Relaxed structures from a DFT study of these cases:
- an O vacancy with added SH near the interface of amorphous Al2O3 on amorphous InGaZnO4
- an O vacancy near the interface of amorphous Al2O3 on amorphous InGaZnO4

They can include metastable forms and reference structures, such as a clean host or a free molecule. Learned potentials proposed many of the starting structures, and made any amorphous part.

A periodic cell (Al52Ga20HIn20O157SZn20, charge +3), relaxed in r2SCAN:
271
Lattice="11 0 0 0 11 0 0 0 25.6374" pbc="T T T"
O 7.546 9.44 0.244
O 0.248 9.876 0.195
Ga 8.269 3.674 0.298
In 2.553 3.938 0.489
O 5.662 7.138 0.614
Zn 6.92 0.211 0.708
Zn 3.527 0.538 0.673
O 8.952 5.266 1.022
Ga 5.682 5.268 1.053
In 10.925 6.103 1.124
In 3.562 7.483 1.097
O 1.382 7.688 1.129
In 9.395 9.071 1.052
O 5.848 3.209 1.159
O 3.829 5.351 1.351
O 9.063 2.616 1.621
Zn 10.973 2.872 1.625
O 0.376 0.936 1.722
O 3.089 2.188 1.651
O 3.307 9.854 1.655
Zn 1.434 9.64 1.776
O 0.908 4.468 2.162
O 5.81 0.283 2.399
O 9.637 7.487 2.496
O 8.744 10.573 2.493
Ga 5.779 2.119 2.563
O 6.416 5.579 2.829
Zn 8.439 5.765 2.861
Ga 10.317 0.319 3.074
O 4.356 7.737 3.085
Ga 2.88 2.069 3.442
O 0.349 9.717 3.412
Zn 8.863 2.879 3.516
In 4.274 9.933 3.498
O 1.103 6.73 3.714
O 7.136 2.127 3.828
O 4.621 2.743 3.889
Zn 5.002 4.754 3.928
Ga 1.351 4.895 3.945
Ga 10.735 7.947 3.905
O 9.373 4.577 4.211
In 7.387 10.955 4.189
O 1.638 3.045 4.307
Zn 2.921 7.153 4.27
In 6.096 7.389 4.269
O 2.943 0.485 4.39
O 10.082 1.465 4.501
O 3.231 5.225 4.56
O 5.976 9.472 4.593
Zn 1.495 10.143 4.922
O 7.984 7.002 4.981
O 2.97 8.916 5.058
Ga 5.874 2.532 5.451
O 6.234 4.356 5.504
O 8.77 10.122 5.549
Zn 0.162 2.893 5.571
O 10.746 8.197 5.697
O 0.875 4.909 5.911
In 8.325 5.097 5.901
O 6.841 1.091 6.05
O 5.102 6.89 6.105
In 2.84 4.142 6.373
Zn 2.901 0.984 6.463
O 4.275 2.457 6.537
In 9.767 0.523 6.629
Zn 0.393 6.609 6.645
In 8.765 8.293 6.589
O 0.853 10.837 6.615
In 4.049 8.504 6.79
O 9.8 2.624 7.043
O 1.635 2.488 7.053
O 4.214 10.641 7.237
Zn 5.691 5.451 7.332
O 9.494 6.355 7.297
O 1.89 7.761 7.499
O 7.024 8.918 7.655
Ga 0.935 9.351 7.699
In 6.515 10.963 7.713
O 7.501 4.52 7.771
O 4.045 4.581 8.072
O 8.53 0.512 8.443
O 10.237 9.118 8.351
In 8.128 2.657 8.495
Ga 4.455 2.775 8.451
In 0.294 2.986 8.585
O 6.118 2.008 8.651
Zn 8.577 5.693 8.931
O 4.255 8.522 8.897
Ga 3.929 10.471 9.097
O 2.054 9.906 9.209
O 6.061 6.183 9.301
O 3.41 1.417 9.389
Zn 2.481 7.861 9.451
In 6.285 8.284 9.463
O 9.615 4.012 9.567
O 10.939 1.268 9.68
O 5.71 10.543 9.784
O 1.735 3.776 9.863
O 8.499 7.37 9.943
Ga 10.143 8.195 9.925
Zn 1.592 0.497 10.087
O 0.686 7.234 10.229
Ga 4.892 5.298 10.351
O 4.641 3.482 10.471
In 9.356 0.351 10.578
Zn 6.036 1.454 10.552
O 7.977 1.94 10.709
O 3.394 6.476 10.656
Ga 2.973 2.771 10.931
In 1.513 5.51 10.891
O 9.953 9.453 11.326
In 9.075 3.52 11.528
O 6.022 8.337 11.632
O 2.074 1.379 11.729
Zn 7.657 7.083 11.661
O 7.86 5.186 11.864
O 3.48 9.255 11.921
Ga 4.342 7.511 12.022
O 5.197 1.069 12.226
O 10.905 4.69 12.248
O 5.346 5.814 12.247
Zn 5.245 10.151 12.313
O 2.557 4.157 12.365
H 10.423 5.433 12.643
O 10.066 0.882 12.693
Ga 0.873 1.03 13.045
Ga 9.994 8.921 13.13
Al 6.733 4.927 13.191
O 8.415 7.876 13.238
Ga 2.321 8.951 13.348
Al 1.162 4.008 13.433
Zn 3.906 5.039 13.497
O 3.298 7.198 13.532
O 0.58 7.963 13.499
Ga 5.717 1.972 13.685
O 5.492 3.757 13.686
O 7.624 1.783 13.852
S 8.429 3.26 13.923
O 1.389 10.527 13.91
O 6.296 10.083 14.11
O 0.922 2.494 14.17
Ga 7.087 8.454 14.368
O 1.237 5.337 14.476
O 7.178 5.777 14.736
O 9.535 9.742 14.704
In 9.28 0.77 14.807
Al 0.659 6.928 14.976
O 3.142 9.201 15.071
O 5.59 7.606 15.319
O 5.197 1.407 15.377
O 4.007 5.652 15.405
Al 3.665 7.51 15.408
Al 1.927 10.331 15.68
Al 6.097 10.898 15.698
O 2.904 3.36 15.773
O 10.078 7.108 15.754
Al 5.707 5.668 15.863
Al 8.418 6.376 15.997
Al 1.237 2.443 16.055
Al 2.273 5.042 16.07
O 2 6.962 16.097
O 7.953 8.223 16.143
O 10.412 1.82 16.204
O 7.769 0.134 16.253
O 2.125 0.942 16.264
Al 9.787 8.862 16.3
Al 4.435 2.719 16.414
O 0.478 9.517 16.377
O 0.52 4.082 16.568
O 5.694 4.019 16.655
O 8.757 4.856 16.8
O 5.44 9.748 16.835
Al 9.777 3.376 16.86
Al 6.299 8.144 17.006
O 8.004 2.587 17.248
O 6.728 6.305 17.268
O 4.08 7.633 17.384
Al 7.23 4.105 17.549
O 2.663 10.098 17.654
Al 7.838 0.965 17.821
O 2.537 5.12 17.844
O 4.199 1.887 17.931
Al 4.142 9.306 17.927
Al 0.959 9.477 18.096
Al 2.554 0.973 18.166
O 1.392 2.384 18.155
Al 2.707 6.811 18.272
O 10.032 8.947 18.36
Al 1.11 4.2 18.495
O 10.094 3.3 18.641
O 1.308 7.851 18.609
O 6.401 0.412 18.664
O 9.3 0.652 18.748
O 6.73 8.385 18.713
O 0.005 5.568 18.822
O 0.781 0.048 18.907
Al 10.824 1.67 18.916
Al 7.173 6.647 19.12
O 7.454 4.629 19.233
Al 10.656 7.255 19.239
Al 9.39 4.878 19.35
O 8.905 6.68 19.252
Al 5.049 1.41 19.487
Al 9.444 10.129 19.642
O 4.526 9.259 19.663
Al 6.339 9.855 19.84
O 3.305 0.746 19.873
O 3.412 6.669 19.916
O 1.811 4.144 20.275
O 5.901 6.26 20.289
O 5.942 2.712 20.43
O 7.964 10.068 20.514
O 0.398 1.766 20.603
Al 0.942 0.033 20.79
Al 6.059 4.516 20.802
Al 4.806 7.642 20.753
O 2.042 9.626 20.838
O 5.529 0.262 20.906
O 9.72 4.611 21.034
Al 2.887 5.377 20.991
O 0.041 7.339 20.967
Al 3.727 10.343 21.002
O 10.415 10.183 21.074
O 6.188 8.66 21.44
Al 1.293 2.948 21.48
O 4.308 4.473 21.602
Al 6.549 1.573 21.823
Al 1.624 8.055 21.757
Al 0.031 5.69 21.875
O 3.599 8.193 22.001
O 1.809 6.205 22.122
O 8.205 2.263 22.244
Al 7.552 9.523 22.16
O 7.125 4.788 22.28
Al 8.781 4.092 22.44
O 2.659 2.346 22.486
O 0.981 0.27 22.585
O 0.485 3.947 22.648
O 3.838 10.85 22.789
Al 4.087 3.295 22.919
Al 10.558 10.107 22.899
O 6.965 0.031 23.015
O 9.018 8.992 23.016
O 5.563 2.329 23.12
O 9.775 5.855 23.156
Al 2.434 0.764 23.325
O 0.71 8.699 23.26
O 4.981 6.373 23.538
Al 4.13 7.859 23.633
Al 6.534 5.71 23.694
Al 9.254 7.382 23.799
Al 5.327 10.78 23.768
Al 8.657 1.628 23.86
O 9.957 0.458 24.175
O 9.285 3.457 24.176
O 7.544 7.104 24.191
O 5.36 9.067 24.234
Al 0.065 3.91 24.324
O 4.023 3.429 24.683
O 2.828 8.031 24.779
O 2.119 0.514 24.992
Al 5.691 2.615 25.011
Al 1.032 8.329 25.006
O 6.66 4.544 25.059
O 7.477 1.901 25.183
O 0.987 5.123 25.191
Al 6.55 8.181 25.201
O 5.184 0.769 25.251
O 0.542 2.549 25.335
O 10.237 7.622 25.256
Al 0.4 0.717 25.485

A periodic cell (Al52Ga20HIn20O157SZn20, charge +2, net moment 1 μB), relaxed in r2SCAN:
271
Lattice="11 0 0 0 11 0 0 0 25.6374" pbc="T T T"
O 7.554 9.474 0.23
O 0.27 9.918 0.233
Ga 8.305 3.737 0.305
In 2.573 3.95 0.501
Zn 6.988 0.257 0.746
Zn 3.564 0.548 0.706
O 5.683 7.184 0.666
In 9.397 9.097 1.026
Ga 5.694 5.298 1.061
O 8.958 5.324 1.078
In 3.566 7.497 1.115
O 5.846 3.242 1.174
In 10.931 6.147 1.163
O 1.387 7.724 1.17
O 3.841 5.367 1.373
O 9.105 2.666 1.614
O 0.41 0.979 1.74
O 3.103 2.201 1.692
Zn 0.008 2.916 1.654
O 3.284 9.893 1.711
Zn 1.416 9.654 1.841
O 0.921 4.516 2.191
O 5.78 0.312 2.409
O 8.699 10.664 2.384
O 9.597 7.561 2.524
Ga 5.719 2.153 2.57
O 6.379 5.595 2.855
Zn 8.412 5.838 2.908
Ga 10.273 0.356 3.016
O 4.26 7.731 3.116
Ga 2.815 2.071 3.476
Zn 8.812 2.949 3.485
O 0.294 9.765 3.463
In 4.195 9.931 3.573
O 7.104 2.183 3.811
O 0.994 6.748 3.777
O 4.558 2.756 3.91
Zn 4.916 4.769 3.91
Ga 1.29 4.909 3.992
Ga 10.659 8.008 3.967
In 7.291 10.966 4.089
O 9.353 4.612 4.24
O 1.552 3.047 4.314
Zn 2.825 7.155 4.284
In 6.007 7.373 4.274
O 10.036 1.51 4.43
O 2.89 0.503 4.456
O 3.158 5.225 4.605
O 5.939 9.445 4.557
O 7.901 6.965 4.979
Zn 1.442 10.193 4.995
O 2.869 8.909 5.095
Ga 5.784 2.548 5.45
O 8.695 10.069 5.375
O 6.157 4.37 5.491
Zn 0.13 2.942 5.626
O 10.619 8.192 5.776
O 6.625 1.003 5.932
In 8.265 5.066 5.924
O 0.833 4.919 5.969
O 5 6.905 6.106
In 9.669 0.574 6.361
In 2.789 4.149 6.453
In 8.613 8.289 6.546
Zn 2.877 0.991 6.584
O 4.222 2.478 6.594
Zn 0.258 6.582 6.715
O 0.67 10.795 6.664
In 3.838 8.397 6.882
O 9.764 2.633 7.012
O 1.575 2.471 7.085
Zn 5.65 5.457 7.292
O 4.111 10.531 7.254
O 9.366 6.366 7.364
O 1.725 7.761 7.538
In 6.322 10.893 7.614
O 7.007 8.896 7.749
O 7.414 4.455 7.753
Ga 0.738 9.335 7.783
O 8.408 0.472 8.067
O 4.034 4.589 8.115
In 8.069 2.589 8.467
Ga 4.401 2.719 8.543
O 6.073 1.903 8.649
O 10.047 9.127 8.576
In 0.254 3.012 8.657
Zn 8.525 5.534 8.978
O 4.126 8.456 8.987
O 5.915 6.21 9.191
O 1.881 9.862 9.244
Ga 3.821 10.379 9.154
O 3.336 1.266 9.282
Zn 2.26 7.795 9.517
O 9.448 3.819 9.572
In 6.228 8.239 9.566
O 10.789 1.292 9.819
O 1.794 3.83 9.805
O 5.668 10.419 9.772
In 9.284 10.86 9.857
Zn 1.525 0.535 10.075
Ga 4.625 5.288 10.112
O 0.468 7.014 10.128
Ga 9.927 7.94 10.054
O 8.291 7.081 10.171
O 4.559 3.433 10.389
Zn 6.09 1.288 10.541
O 8.048 1.459 10.582
O 3.163 6.435 10.64
Ga 2.901 2.85 11.047
In 1.288 5.423 11.155
O 9.72 9.373 11.262
In 9.498 2.594 11.496
O 2.119 1.319 11.696
Zn 7.289 6.482 11.819
O 3.405 9.299 11.806
O 0.043 3.801 11.901
O 5.35 5.869 11.886
Ga 4.232 7.478 11.918
O 5.949 8.405 11.938
O 5.235 1.131 12.225
O 8.187 4.67 12.29
Zn 5.058 10.244 12.336
H 9.106 4.965 12.421
O 2.688 4.033 12.498
O 10.184 1.084 12.854
Ga 1.015 1.095 13.129
Ga 9.808 8.894 13.053
O 8.306 7.686 13.188
O 0.978 5.689 13.291
O 0.584 8.271 13.299
Ga 2.348 9.069 13.333
Al 0.997 3.948 13.369
Zn 4.215 4.914 13.35
O 3.357 7.292 13.495
Ga 5.904 1.946 13.682
O 5.747 3.775 13.706
Ga 6.734 8.401 13.837
O 7.779 2.277 13.855
Al 7.492 4.077 13.888
O 1.574 10.646 14.003
O 6.272 10.155 14.072
O 1.216 2.496 14.273
Al 0.747 6.913 14.464
O 9.484 9.883 14.552
S 9.899 4.288 14.674
In 9.273 1.016 14.802
O 7.374 5.479 14.997
O 3.153 9.159 15.113
O 4.148 5.63 15.332
Al 3.676 7.449 15.335
O 5.766 7.558 15.251
O 5.31 1.407 15.376
O 10.305 7.199 15.418
O 1.985 6.687 15.667
Al 6.177 10.876 15.696
Al 8.827 6.271 15.828
Al 1.998 10.343 15.762
O 3.058 3.374 15.88
Al 5.812 5.683 15.905
Al 9.874 8.868 15.973
Al 1.372 2.472 16.091
O 7.824 0.262 16.233
Al 2.516 5.037 16.162
O 2.22 0.958 16.345
O 10.517 1.866 16.345
O 0.698 4.222 16.339
O 8.271 8.042 16.298
Al 4.578 2.697 16.447
O 0.456 9.602 16.413
O 5.764 4.02 16.726
O 5.573 9.664 16.806
Al 9.791 3.47 16.859
Al 6.623 8.144 16.955
O 8.897 5.098 17.216
O 8.079 2.751 17.277
O 3.934 7.6 17.294
O 6.57 6.322 17.44
Al 7.266 4.286 17.646
O 2.732 10.088 17.672
Al 7.911 1.085 17.811
O 2.563 5.189 17.917
Al 4.215 9.242 17.853
O 4.285 1.873 17.955
O 1.505 2.524 18.122
Al 0.956 9.52 18.139
Al 2.619 0.997 18.188
Al 2.756 6.852 18.408
O 10.278 3.421 18.612
O 1.373 7.885 18.596
O 6.487 0.481 18.659
Al 1.159 4.28 18.652
O 6.836 8.473 18.719
O 10.203 9.037 18.656
O 9.358 0.758 18.773
Al 10.915 1.742 18.832
O 0.901 0.158 18.888
O 0.089 5.685 18.896
Al 7.214 6.744 19.181
Al 9.438 4.999 19.303
Al 10.688 7.376 19.327
O 7.47 4.67 19.365
O 8.94 6.771 19.422
Al 5.114 1.45 19.504
O 4.582 9.278 19.634
Al 9.488 10.253 19.714
Al 6.405 9.915 19.816
O 3.344 0.81 19.916
O 3.474 6.715 20.007
O 1.881 4.222 20.368
O 5.958 6.345 20.373
O 5.978 2.748 20.477
O 0.476 1.859 20.555
O 7.998 10.181 20.559
Al 1.01 0.133 20.791
Al 6.153 4.575 20.809
Al 4.87 7.718 20.79
O 5.575 0.292 20.903
O 2.079 9.691 20.869
O 9.793 4.652 21.012
O 0.128 7.407 21.046
Al 3.779 10.392 20.994
Al 2.963 5.44 21.104
O 10.457 10.344 21.137
Al 1.336 2.987 21.524
O 6.236 8.732 21.471
O 4.391 4.533 21.661
Al 6.598 1.612 21.84
Al 1.676 8.125 21.808
Al 0.086 5.736 21.882
O 3.646 8.259 22.037
O 1.867 6.259 22.214
Al 7.6 9.592 22.177
O 8.258 2.31 22.268
O 7.186 4.826 22.319
Al 8.853 4.149 22.426
O 2.717 2.412 22.523
O 1.036 0.392 22.598
O 0.508 3.981 22.682
O 3.892 10.904 22.8
Al 4.156 3.336 22.943
Al 10.618 10.205 22.921
O 7.003 0.082 23.048
O 9.07 9.054 23.032
O 5.615 2.356 23.157
O 9.809 5.9 23.154
Al 2.5 0.822 23.348
O 0.772 8.807 23.302
O 5.024 6.429 23.613
Al 6.579 5.748 23.712
Al 4.152 7.905 23.668
Al 9.287 7.432 23.789
Al 5.368 10.822 23.793
Al 8.696 1.686 23.886
O 10.008 0.524 24.212
O 9.326 3.51 24.212
O 7.582 7.147 24.212
O 5.369 9.112 24.271
Al 0.102 3.955 24.355
O 4.066 3.464 24.709
O 2.846 8.059 24.816
O 2.166 0.541 25.012
Al 5.724 2.632 25.038
Al 1.053 8.381 25.037
O 6.698 4.597 25.096
O 7.512 1.947 25.21
O 1.006 5.172 25.232
Al 6.558 8.205 25.214
O 5.218 0.8 25.285
O 10.27 7.656 25.258
O 0.613 2.599 25.366
Al 0.451 0.76 25.506

A periodic cell (Al52Ga20HIn20O157SZn20, charge +2, net moment 1 μB), relaxed in r2SCAN:
271
Lattice="11 0 0 0 11 0 0 0 25.6374" pbc="T T T"
O 7.552 9.472 0.234
O 0.264 9.915 0.23
Ga 8.294 3.73 0.308
In 2.566 3.951 0.503
Zn 6.969 0.251 0.74
Zn 3.555 0.55 0.704
O 5.673 7.18 0.651
In 9.396 9.094 1.034
Ga 5.69 5.298 1.061
O 8.95 5.321 1.066
In 10.926 6.142 1.149
In 3.56 7.498 1.116
O 5.85 3.241 1.175
O 1.381 7.722 1.16
O 3.837 5.368 1.366
O 9.101 2.665 1.617
O 0.406 0.975 1.741
O 3.104 2.201 1.689
Zn 0.006 2.912 1.662
O 3.291 9.888 1.707
Zn 1.422 9.654 1.831
O 0.923 4.521 2.179
O 5.79 0.311 2.409
O 8.716 10.644 2.408
O 9.612 7.544 2.518
Ga 5.733 2.151 2.575
O 6.386 5.596 2.851
Zn 8.419 5.823 2.904
Ga 10.29 0.343 3.034
O 4.277 7.73 3.113
Ga 2.828 2.066 3.476
Zn 8.829 2.934 3.496
O 0.316 9.753 3.46
In 4.212 9.927 3.569
O 7.116 2.177 3.817
O 1.035 6.748 3.772
O 4.572 2.748 3.915
Zn 4.944 4.761 3.924
Ga 1.315 4.909 3.984
Ga 10.683 7.989 3.954
In 7.314 10.967 4.107
O 9.369 4.609 4.232
O 1.547 3.045 4.281
Zn 2.863 7.147 4.306
In 6.027 7.374 4.277
O 10.044 1.497 4.445
O 2.9 0.495 4.452
O 3.182 5.212 4.607
O 5.958 9.445 4.552
O 7.917 6.966 4.989
Zn 1.455 10.158 5.004
O 2.905 8.905 5.109
O 8.707 10.084 5.418
Ga 5.804 2.544 5.461
O 6.186 4.365 5.494
Zn 0.147 2.938 5.612
O 10.641 8.189 5.756
O 6.647 1.003 5.947
In 8.301 5.069 5.927
O 0.86 4.927 5.968
O 5.014 6.902 6.106
In 9.698 0.573 6.408
In 2.81 4.151 6.466
Zn 2.905 0.987 6.557
O 4.242 2.478 6.602
In 8.645 8.292 6.557
Zn 0.3 6.602 6.708
O 0.704 10.792 6.665
In 3.878 8.408 6.899
O 9.767 2.648 6.996
O 1.595 2.464 7.05
Zn 5.682 5.464 7.294
O 4.155 10.543 7.262
O 9.405 6.379 7.366
O 1.751 7.783 7.562
In 6.377 10.899 7.639
O 7.445 4.474 7.753
O 7.035 8.892 7.769
Ga 0.774 9.369 7.829
O 8.432 0.492 8.12
O 4.074 4.591 8.123
In 8.095 2.617 8.487
Ga 4.424 2.729 8.552
In 0.259 2.971 8.632
O 10.078 9.156 8.589
O 6.098 1.927 8.659
Zn 8.554 5.563 8.973
O 4.193 8.469 9.004
O 5.969 6.211 9.199
Ga 3.887 10.392 9.155
O 3.402 1.272 9.323
O 1.952 9.867 9.262
Zn 2.312 7.848 9.539
O 10.903 1.196 9.634
O 9.5 3.864 9.561
In 6.291 8.236 9.607
O 1.876 3.757 9.717
O 5.721 10.438 9.812
In 9.313 10.969 9.952
Zn 1.611 0.555 10.081
Ga 4.692 5.301 10.135
Ga 9.942 7.987 10.051
O 0.499 7.077 10.185
O 8.323 7.1 10.192
O 4.584 3.454 10.429
Zn 6.128 1.335 10.56
O 8.082 1.584 10.599
O 3.189 6.429 10.608
In 1.324 5.362 10.929
Ga 2.938 2.863 11.069
O 9.712 9.409 11.279
In 9.292 2.934 11.638
O 2.118 1.369 11.726
O 0.124 3.824 11.807
Zn 7.44 6.327 11.85
O 3.381 9.285 11.807
O 5.37 5.898 11.907
Ga 4.225 7.479 11.925
O 5.917 8.438 11.947
O 5.185 1.144 12.205
O 8.048 4.536 12.285
Zn 5.067 10.255 12.275
O 2.626 4.181 12.475
O 10.106 1.232 12.812
Ga 0.928 1.137 13.096
H 10.747 5.724 13.058
Ga 9.753 8.92 13.058
O 8.293 7.681 13.2
Al 0.998 3.947 13.307
O 0.702 5.786 13.251
O 0.547 8.316 13.327
Ga 2.306 9.112 13.3
Zn 4.195 4.995 13.356
O 3.291 7.221 13.474
Ga 5.804 1.927 13.701
O 5.6 3.749 13.786
Al 7.357 4.073 13.835
Ga 6.688 8.389 13.801
O 7.662 2.267 13.888
O 1.526 10.691 13.971
O 6.256 10.152 14.065
O 1.23 2.533 14.242
Al 0.725 7.043 14.548
O 9.457 9.921 14.546
S 9.82 4.265 14.575
In 9.201 1.056 14.771
O 7.309 5.474 14.968
O 3.066 9.132 15.075
O 5.703 7.558 15.223
Al 3.663 7.44 15.32
O 5.254 1.371 15.398
O 4.111 5.626 15.369
O 10.251 7.219 15.437
O 1.963 6.645 15.647
Al 1.946 10.357 15.733
Al 6.159 10.862 15.691
Al 8.756 6.281 15.791
O 3.033 3.36 15.893
Al 5.775 5.659 15.913
Al 9.8 8.904 15.985
Al 1.34 2.478 16.072
O 7.805 0.242 16.235
Al 2.489 5.01 16.189
O 2.173 0.959 16.336
O 10.49 1.884 16.284
O 0.667 4.219 16.34
O 8.204 8.056 16.259
O 0.42 9.592 16.391
Al 4.554 2.685 16.452
O 5.742 4.005 16.745
Al 9.8 3.49 16.83
O 5.527 9.659 16.794
Al 6.566 8.142 16.939
O 8.869 5.094 17.158
O 8.078 2.739 17.252
O 3.893 7.609 17.283
O 6.54 6.328 17.422
Al 7.262 4.26 17.631
O 2.697 10.089 17.651
Al 7.892 1.082 17.802
O 2.543 5.191 17.932
Al 4.178 9.247 17.854
O 4.248 1.867 17.962
O 1.472 2.516 18.125
Al 0.928 9.519 18.12
Al 2.585 0.994 18.183
Al 2.735 6.854 18.415
O 6.464 0.482 18.649
O 10.247 3.422 18.599
Al 1.132 4.276 18.645
O 1.343 7.882 18.576
O 10.169 9.035 18.628
O 6.809 8.472 18.702
O 9.34 0.759 18.763
Al 10.889 1.746 18.844
O 0.871 0.152 18.881
O 0.06 5.68 18.883
Al 7.19 6.742 19.159
O 7.463 4.663 19.344
Al 9.415 4.993 19.306
Al 10.663 7.371 19.312
O 8.916 6.767 19.401
Al 5.086 1.442 19.504
O 4.559 9.274 19.626
Al 9.472 10.252 19.704
Al 6.384 9.913 19.805
O 3.311 0.796 19.918
O 3.453 6.718 20.011
O 1.855 4.222 20.365
O 5.939 6.335 20.353
O 5.962 2.743 20.469
O 7.98 10.178 20.545
O 0.454 1.855 20.559
Al 0.998 0.127 20.783
Al 6.136 4.569 20.801
Al 4.857 7.712 20.788
O 5.554 0.286 20.896
O 2.055 9.677 20.857
O 9.776 4.649 21.009
O 0.11 7.399 21.03
Al 3.757 10.375 20.996
Al 2.944 5.434 21.101
O 10.441 10.339 21.127
Al 1.319 2.984 21.523
O 6.226 8.725 21.456
O 4.372 4.525 21.652
Al 6.584 1.608 21.835
Al 1.656 8.121 21.801
Al 0.07 5.733 21.878
O 3.636 8.273 22.03
O 1.851 6.261 22.21
Al 7.586 9.588 22.166
O 8.243 2.309 22.265
O 7.17 4.825 22.309
Al 8.838 4.15 22.427
O 2.7 2.412 22.522
O 1.026 0.383 22.59
O 0.492 3.98 22.679
O 3.877 10.903 22.798
Al 4.142 3.333 22.941
Al 10.604 10.202 22.914
O 6.987 0.079 23.035
O 9.055 9.053 23.023
O 9.79 5.901 23.145
O 5.601 2.352 23.152
Al 2.485 0.821 23.346
O 0.755 8.801 23.295
O 5.011 6.431 23.583
Al 6.564 5.749 23.706
Al 4.144 7.909 23.662
Al 9.274 7.433 23.786
Al 5.355 10.824 23.787
Al 8.69 1.688 23.883
O 9.998 0.522 24.205
O 9.315 3.508 24.207
O 7.569 7.147 24.205
O 5.365 9.113 24.264
Al 0.093 3.948 24.355
O 4.056 3.462 24.707
O 2.84 8.063 24.81
O 2.155 0.539 25.01
Al 5.716 2.634 25.036
Al 1.045 8.38 25.031
O 6.684 4.595 25.087
O 7.504 1.944 25.206
O 1 5.168 25.219
Al 6.553 8.209 25.211
O 5.209 0.799 25.28
O 10.259 7.657 25.252
O 0.6 2.594 25.366
Al 0.441 0.757 25.508
